Relaxed crystal structures

Na2SnTeO6 (P-31c), relaxed in r2SCAN:
{"group": "P-31c", "cell": {"a": 5.331, "c": 10.733}, "sites": [["Na", "4f", "1/3", "2/3", 0.547], ["Sn", "2c", "1/3", "2/3", 0.25], ["Te", "2a", 0, 0, 0.25], ["O", "12i", 0.0395, 0.3171, 0.1459]]}

Na2TiTeO6 (P21/c), relaxed in r2SCAN:
{"group": "P2_1/n", "cell": {"a": 5.336, "b": 5.382, "c": 7.591, "beta": 89.98}, "sites": [["Na", "4e", 0.9949, 0.0289, 0.2501], ["Ti", "2c", 0, 0.5, 0], ["Te", "2b", 0.5, 0, 0], ["O", "4e", 0.0692, 0.4868, 0.2526], ["O", "4e", 0.7075, 0.2858, 0.0352], ["O", "4e", 0.2139, 0.2096, 0.9645]]}

NaBTeO5 (C2/c), relaxed in r2SCAN:
{"group": "C2/c", "cell": {"a": 6.398, "b": 8.139, "c": 7, "beta": 116.73}, "sites": [["Na", "4e", 0, 0.1522, 0.25], ["Te", "4b", 0.5, 0, 0.5], ["B", "4e", 0, 0.1887, 0.75], ["O", "4e", 0.5, 0.0897, 0.75], ["O", "8f", 0.1831, 0.0749, 0.9069], ["O", "8f", 0.3955, 0.2108, 0.364]]}

NaBTeO5 (Cc), relaxed in r2SCAN:
{"group": "Cc", "cell": {"a": 6.398, "b": 8.092, "c": 7.019, "beta": 116.72}, "sites": [["Na", "4a", 0, 0.1478, 0.305], ["Te", "4a", 0.5115, 0.0034, 0.4838], ["B", "4a", 0.0109, 0.189, 0.7368], ["O", "4a", 0.5114, 0.0934, 0.7346], ["O", "4a", 0.1986, 0.0793, 0.894], ["O", "4a", 0.8333, 0.0709, 0.5803], ["O", "4a", 0.4021, 0.2112, 0.3455], ["O", "4a", 0.6151, 0.2081, 0.1241]]}

NaBTeO5 (C2), relaxed in r2SCAN:
{"group": "C2", "cell": {"a": 8.777, "b": 4.8, "c": 7.641, "beta": 89.52}, "sites": [["Na", "4c", 0.1665, 0.953, 0.3984], ["Te", "4c", 0.8384, -0.0065, 0.1392], ["B", "4c", 0.5049, 0.9779, 0.3283], ["O", "2b", 0, 0.604, 0.5], ["O", "2a", 0, 0.1436, 0], ["O", "4c", 0.6733, 0.8951, 0.2929], ["O", "4c", 0.9549, 0.6793, 0.1994], ["O", "4c", 0.9146, 0.2148, 0.3338], ["O", "4c", 0.7304, 0.3268, 0.0737]]}

Na2B2TeO7 (C2/c), relaxed in r2SCAN:
{"group": "C2/c", "cell": {"a": 8.668, "b": 4.757, "c": 11.483, "beta": 105.62}, "sites": [["Na", "8f", 0.6484, 0.2028, 0.1825], ["Te", "4c", 0.25, 0.25, 0], ["B", "8f", 0.9676, 0.2292, 0.1321], ["O", "4e", 0, 0.3592, 0.25], ["O", "8f", 0.1295, 0.1503, 0.1116], ["O", "8f", 0.3794, 0.9187, 0.0389], ["O", "8f", 0.3831, 0.4573, 0.1346]]}

Na2GeTeO6 (R-3), relaxed in r2SCAN:
{"group": "R-3", "cell": {"a": 5.294, "c": 12.891}, "sites": [["Na", "6c", 0, 0, 0.2494], ["Ge", "3a", 0, 0, 0], ["Te", "3b", 0, 0, 0.5], ["O", "18f", 0.5745, 0.002, 0.2507]]}

NaBTeO5 (P-1), relaxed in r2SCAN:
{"group": "P-1", "cell": {"a": 5.202, "b": 5.104, "c": 7.012, "alpha": 104.96, "beta": 107.24, "gamma": 103.58}, "sites": [["Na", "2i", 0.8386, 0.1358, 0.3158], ["Te", "1h", 0.5, 0.5, 0.5], ["Te", "1e", 0.5, 0.5, 0], ["B", "2i", 0.8181, 0.1949, 0.759], ["O", "2i", 0.4001, 0.5847, 0.7434], ["O", "2i", 0.1149, 0.2423, 0.902], ["O", "2i", 0.7309, 0.8996, 0.5887], ["O", "2i", 0.1762, 0.5908, 0.3526], ["O", "2i", 0.3825, 0.8089, 0.129]]}

NaVTeO6 (R3), relaxed in r2SCAN:
{"group": "R3", "cell": {"a": 5.217, "c": 12.923}, "sites": [["Na", "3a", 0, 0, 0.235], ["Te", "3a", 0, 0, -0.0124], ["V", "3a", 0, 0, 0.4857], ["O", "9b", 0.5689, -0.0055, 0.2409], ["O", "9b", 0.434, 0.0026, 0.743]]}

Na2B2Te3O13 (P1), relaxed in r2SCAN:
{"group": "P1", "cell": {"a": 4.825, "b": 4.825, "c": 10.766, "alpha": 90.02, "beta": 77.03, "gamma": 119.97}, "sites": [["Na", "1a", 0.66, 0.85, 0.45], ["Na", "1a", 0.2664, 0.153, 0.5413], ["Te", "1a", -0.0256, 0.003, -0.0044], ["Te", "1a", 0.4992, 0.2678, 0.2094], ["Te", "1a", 0.4509, 0.7427, 0.7819], ["B", "1a", 0.0709, 0.5542, 0.3579], ["B", "1a", 0.8869, 0.4614, 0.6334], ["O", "1a", 0.005, 0.5024, 0.4956], ["O", "1a", 0.2305, 0.2756, 0.1039], ["O", "1a", 0.5927, 0.9899, 0.1033], ["O", "1a", 0.8839, 0.636, 0.1024], ["O", "1a", 0.713, 0.7267, 0.8887], ["O", "1a", 0.3566, 0.0194, 0.8885], ["O", "1a", 0.0683, 0.3686, 0.887], ["O", "1a", 0.7643, 0.3011, 0.3255], ["O", "1a", 0.3672, 0.5226, 0.313], ["O", "1a", 0.1444, 0.8898, 0.3244], ["O", "1a", 0.1758, 0.7191, 0.6744], ["O", "1a", 0.5981, 0.5112, 0.6634], ["O", "1a", 0.8029, 0.1272, 0.6731]]}

Na2TiTeO6 (P21/c), relaxed in r2SCANh:
{"group": "P2_1/n", "cell": {"a": 5.316, "b": 5.363, "c": 7.56, "beta": 89.98}, "sites": [["Na", "4e", 0.9946, 0.0283, 0.2502], ["Ti", "2c", 0, 0.5, 0], ["Te", "2b", 0.5, 0, 0], ["O", "4e", 0.0688, 0.4871, 0.2528], ["O", "4e", 0.7085, 0.2845, 0.035], ["O", "4e", 0.2151, 0.2105, 0.9647]]}
